Relaxed crystal structures

CsHf2S4 (P21/m), relaxed in r2SCAN:
{"group": "P2_1/m", "cell": {"a": 6.296, "b": 7.259, "c": 8.77, "beta": 103.35}, "sites": [["Hf", "2e", 0.0007, 0.25, -0.0021], ["Hf", "2b", 0.5, 0, 0], ["Cs", "2e", 0.1939, 0.25, 0.5055], ["S", "2e", 0.39, 0.25, 0.1718], ["S", "2e", 0.614, 0.25, 0.8271], ["S", "4f", 0.8893, 0.0018, 0.1739]]}

KHf2S4 (P21/m), relaxed in r2SCAN:
{"group": "P2_1/m", "cell": {"a": 6.277, "b": 7.241, "c": 8.061, "beta": 104.59}, "sites": [["Hf", "2e", -0.0002, 0.25, -0.003], ["Hf", "2b", 0.5, 0, 0], ["K", "2e", 0.1873, 0.25, 0.506], ["S", "2e", 0.3949, 0.25, 0.1878], ["S", "2e", 0.6071, 0.25, 0.8105], ["S", "4f", 0.8958, 0.002, 0.1913]]}

KHf2S4 (P21/m), relaxed in PBEsol:
{"group": "P2_1/m", "cell": {"a": 6.188, "b": 7.139, "c": 8.015, "beta": 104.48}, "sites": [["Hf", "2e", 0.0004, 0.25, -0.0025], ["Hf", "2b", 0.5, 0, 0], ["K", "2e", 0.1879, 0.25, 0.5066], ["S", "2e", 0.3963, 0.25, 0.1905], ["S", "2e", 0.6069, 0.25, 0.8083], ["S", "4f", 0.8967, 0.0021, 0.1936]]}

RbHf2S4 (P21/m), relaxed in r2SCAN:
{"group": "P2_1/m", "cell": {"a": 6.288, "b": 7.254, "c": 8.387, "beta": 103.96}, "sites": [["Hf", "2e", 0.0003, 0.25, -0.0025], ["Hf", "2b", 0.5, 0, 0], ["Rb", "2e", 0.191, 0.25, 0.5057], ["S", "2e", 0.3927, 0.25, 0.1799], ["S", "2e", 0.6106, 0.25, 0.8187], ["S", "4f", 0.8927, 0.0018, 0.1828]]}

KTa2S4 (Pmmn), relaxed in r2SCAN:
{"group": "Pmmn", "origin": 2, "cell": {"a": 6.73, "b": 16.083, "c": 5.832}, "sites": [["Ta", "2a", 0.25, 0.25, 0.1691], ["Ta", "2b", 0.25, 0.75, 0.8349], ["Ta", "4f", -0.0015, 0.25, 0.6631], ["K", "4e", 0.25, -0.0011, 0.1895], ["S", "4e", 0.25, 0.1543, 0.5024], ["S", "4e", 0.25, 0.8459, 0.5057], ["S", "8g", 0.0007, 0.1544, -0.0016]]}

CsTa2S4 (Pmmn), relaxed in r2SCAN:
{"group": "Pmmn", "origin": 2, "cell": {"a": 6.74, "b": 17.501, "c": 5.844}, "sites": [["Ta", "2a", 0.25, 0.25, 0.1677], ["Ta", "2b", 0.25, 0.75, 0.8385], ["Ta", "4f", -0.0021, 0.25, 0.6637], ["Cs", "4e", 0.25, -0.0012, 0.1985], ["S", "4e", 0.25, 0.1624, 0.5021], ["S", "4e", 0.25, 0.8379, 0.508], ["S", "8g", 0.0011, 0.1622, -0.0024]]}

BaHf2S4 (P21/m), relaxed in r2SCAN:
{"group": "P2_1/m", "cell": {"a": 6.284, "b": 7.281, "c": 7.8, "beta": 104.4}, "sites": [["Hf", "2e", -0.0079, 0.25, -0.0051], ["Hf", "2b", 0.5, 0, 0], ["Ba", "2e", 0.1904, 0.25, 0.5129], ["S", "2e", 0.3955, 0.25, 0.1912], ["S", "2e", 0.6097, 0.25, 0.7991], ["S", "4f", 0.8982, 0.0049, 0.2009]]}

RbTa2S4 (Pmmn), relaxed in r2SCAN:
{"group": "Pmmn", "origin": 2, "cell": {"a": 6.736, "b": 16.741, "c": 5.839}, "sites": [["Ta", "2a", 0.25, 0.25, 0.1684], ["Ta", "2b", 0.25, 0.75, 0.8368], ["Ta", "4f", -0.0018, 0.25, 0.6631], ["Rb", "4e", 0.25, -0.0012, 0.1932], ["S", "4e", 0.25, 0.1582, 0.5022], ["S", "4e", 0.25, 0.842, 0.5071], ["S", "8g", 0.0009, 0.1582, -0.0021]]}

KTh2S4 (P21/m), relaxed in r2SCAN:
{"group": "P2_1/m", "cell": {"a": 7.138, "b": 8.238, "c": 8.07, "beta": 106.15}, "sites": [["Th", "2e", -0.0113, 0.25, -0.0157], ["Th", "2b", 0.5, 0, 0], ["K", "2e", 0.1794, 0.25, 0.507], ["S", "2e", 0.3825, 0.25, 0.1864], ["S", "2e", 0.5929, 0.25, 0.7974], ["S", "4f", 0.8969, 0.0054, 0.2003]]}

RbZr2S4 (P21/m), relaxed in r2SCAN:
{"group": "P2_1/m", "cell": {"a": 6.356, "b": 7.333, "c": 8.403, "beta": 104.1}, "sites": [["Zr", "2e", 0.0001, 0.25, -0.003], ["Zr", "2b", 0.5, 0, 0], ["Rb", "2e", 0.19, 0.25, 0.5058], ["S", "2e", 0.3929, 0.25, 0.1812], ["S", "2e", 0.6098, 0.25, 0.817], ["S", "4f", 0.8933, 0.0021, 0.1847]]}

KHf2S4 (Pmmn), relaxed in r2SCAN:
{"group": "Pmmn", "origin": 2, "cell": {"a": 7.241, "b": 15.614, "c": 6.276}, "sites": [["Hf", "4e", 0.25, -0.0017, 0.0003], ["Hf", "4d", 0, 0, 0.5], ["K", "2a", 0.25, 0.25, 0.0205], ["K", "2b", 0.25, 0.75, 0.3493], ["S", "4e", 0.25, 0.0937, 0.3334], ["S", "4e", 0.25, 0.9051, 0.6685], ["S", "8g", 0.0015, 0.0956, 0.833]]}

KHf2S4 (Pnma), relaxed in r2SCAN:
{"group": "Pnma", "cell": {"a": 11.941, "b": 3.645, "c": 13.918}, "sites": [["K", "4c", 0.7635, 0.25, 0.6761], ["Hf", "4c", 0.4252, 0.25, 0.0961], ["Hf", "4c", 0.4428, 0.25, 0.6026], ["S", "4c", 0.2039, 0.25, 0.1363], ["S", "4c", 0.1207, 0.25, 0.4737], ["S", "4c", 0.5251, 0.25, 0.7826], ["S", "4c", 0.4103, 0.25, 0.425]]}
